Relaxed structures: Hg0.375Cd0.625S/Hg0.375Cd0.625S0.875Te0.125 on Hg0.375Cd0.625S(001)

Each layer is strained to the substrate's lattice, and an alloy is one quasirandom cell.

Bulk Hg0.375Cd0.625S, strained in its (001) plane (Hg0.375Cd0.625S), relaxed in r2SCAN+rVV10:
{"group": "Pm", "cell": {"a": 8.316, "b": 8.316, "c": 11.757, "beta": 90.0}, "sites": [["Cd", "1a", 0.4998, 0, 0.0624], ["Cd", "1b", 0.0001, 0.5, 0.0615], ["Cd", "1b", 0.5002, 0.5, 0.0619], ["Cd", "1b", 0.5008, 0.5, 0.5629], ["Cd", "2c", 0.2505, 0.2505, 0.8132], ["Cd", "2c", 0.7492, 0.2506, 0.813], ["Cd", "2c", 0.7499, 0.2505, 0.3124], ["Hg", "1a", 0.5009, 0, 0.5634], ["Hg", "1a", 0.9992, 0, 0.5633], ["Hg", "1a", 0.9994, 0, 0.0616], ["Hg", "1b", 0.9989, 0.5, 0.5632], ["Hg", "2c", 0.2508, 0.2506, 0.3114], ["S", "1a", 0.25, 0, 0.4374], ["S", "1a", 0.2518, 0, 0.9366], ["S", "1a", 0.7474, 0, 0.936], ["S", "1a", 0.7501, 0, 0.4356], ["S", "1b", 0.2503, 0.5, 0.9379], ["S", "1b", 0.2513, 0.5, 0.4387], ["S", "1b", 0.7481, 0.5, 0.4366], ["S", "1b", 0.75, 0.5, 0.9375], ["S", "2c", 0.4999, 0.2521, 0.6887], ["S", "2c", 0.5024, 0.2501, 0.1859], ["S", "2c", 0.9984, 0.2517, 0.187], ["S", "2c", 0.9998, 0.25, 0.6901]]}

Bulk Hg0.375Cd0.625S0.875Te0.125, strained in its (001) plane (10 Cd, 6 Hg, 14 S and 2 Te atoms), relaxed in r2SCAN+rVV10:
32
Lattice="8.3156 0 0 0 8.3156 0 0 0 12.1503" pbc="T T T"
Hg 4.156 0.005 0.804
Hg 8.307 0.01 0.813
Cd 4.171 4.154 0.81
Hg 8.304 4.151 0.826
S 2.095 4.156 2.288
S 6.216 4.154 2.298
S 2.075 8.313 2.307
S 6.229 8.314 2.302
Cd 6.233 2.075 3.722
Cd 6.233 6.235 3.719
Cd 2.072 2.083 3.785
Cd 2.072 6.228 3.787
S 4.187 2.086 5.22
S 8.276 2.079 5.214
S 4.188 6.233 5.216
S 8.275 6.221 5.208
Cd 4.328 0.003 6.661
Cd 8.162 4.149 6.683
Cd 4.28 4.158 6.693
Hg 8.269 8.308 6.729
Te 2.059 4.203 8.34
S 6.225 4.177 8.33
S 6.24 8.296 8.334
Te 2.145 8.291 8.379
Hg 6.228 2.074 9.808
Cd 6.225 6.238 9.843
Hg 2.076 2.11 10.141
Cd 2.068 6.229 10.23
S 4.241 2.092 11.485
S 8.224 2.082 11.472
S 4.245 6.219 11.482
S 8.209 6.237 11.476

A superlattice of the two layers (30 Cd, 18 Hg, 46 S and 2 Te atoms), relaxed in r2SCAN:
96
Lattice="8.3156 0 0 0 8.3156 0 0 0 35.8605" pbc="T T T"
Cd 4.148 0.001 0.657
Cd 0.006 4.154 0.674
Cd 4.148 4.159 0.665
Hg 0.01 8.309 0.669
S 2.078 4.179 2.14
S 6.233 4.179 2.123
S 6.219 8.3 2.135
S 2.094 8.301 2.155
Hg 2.081 2.087 3.624
Hg 6.23 2.085 3.607
Cd 2.08 6.236 3.641
Cd 6.232 6.237 3.627
S 4.16 2.089 5.121
S 8.31 2.08 5.106
S 4.159 6.22 5.1
S 8.31 6.237 5.089
Cd 4.156 4.163 6.592
Hg 8.313 4.164 6.604
Hg 4.156 8.306 6.595
Hg 8.313 8.311 6.598
S 2.095 4.157 8.081
S 6.217 4.157 8.081
S 2.077 8.315 8.097
S 6.235 8.314 8.097
Cd 2.08 2.083 9.556
Cd 6.232 2.083 9.553
Cd 2.081 6.231 9.553
Cd 6.23 6.231 9.551
S 4.158 2.082 11.027
S 8.312 2.093 11.014
S 4.157 6.237 11.023
S 8.312 6.213 11.005
Cd 4.161 0.002 12.488
Cd 4.161 4.159 12.496
Cd 8.309 4.154 12.504
Hg 8.308 8.308 12.491
S 2.078 4.18 13.951
S 6.233 4.18 13.969
S 2.091 8.299 13.963
S 6.22 8.299 13.981
Hg 2.08 2.085 15.426
Hg 6.232 2.084 15.451
Cd 2.077 6.236 15.45
Cd 6.233 6.237 15.476
S 0.01 2.081 16.932
S 4.144 2.09 16.944
S 0.009 6.236 16.918
S 4.143 6.221 16.925
Hg 0.028 -0.001 18.421
Hg 0.027 4.162 18.433
Cd 4.131 4.163 18.413
Hg 4.122 8.311 18.415
S 2.098 4.156 19.947
S 6.217 4.155 19.861
S 6.232 8.312 19.869
S 2.077 8.311 19.965
Cd 6.235 2.077 21.314
Cd 6.235 6.233 21.313
Cd 2.074 2.082 21.434
Cd 2.075 6.227 21.436
S 4.208 2.085 22.846
S 8.261 2.079 22.84
S 4.208 6.232 22.842
S 8.261 6.221 22.835
Cd 4.336 0.001 24.296
Cd 8.159 4.149 24.319
Cd 4.289 4.157 24.33
Hg 8.274 8.307 24.367
Te 2.062 4.203 25.978
S 6.228 4.176 25.974
Te 2.15 8.297 26.02
S 6.244 8.293 25.977
Hg 6.227 2.071 27.457
Cd 6.227 6.237 27.497
Hg 2.073 2.115 27.795
Cd 2.068 6.23 27.875
S 4.246 2.093 29.142
S 8.219 2.083 29.13
S 4.248 6.22 29.138
S 8.208 6.237 29.133
Hg 4.183 0.007 30.623
Hg 8.283 0.011 30.632
Cd 4.197 4.156 30.627
Hg 8.281 4.152 30.645
S 2.097 4.155 32.072
S 2.076 8.313 32.09
S 6.231 0 32.169
S 6.216 4.155 32.162
Cd 2.078 2.082 33.563
Cd 6.23 2.078 33.616
Cd 2.079 6.229 33.562
Cd 6.23 6.235 33.611
S 0.014 2.092 35.05
S 0.013 6.215 35.041
S 4.137 2.081 35.063
S 4.138 6.237 35.057
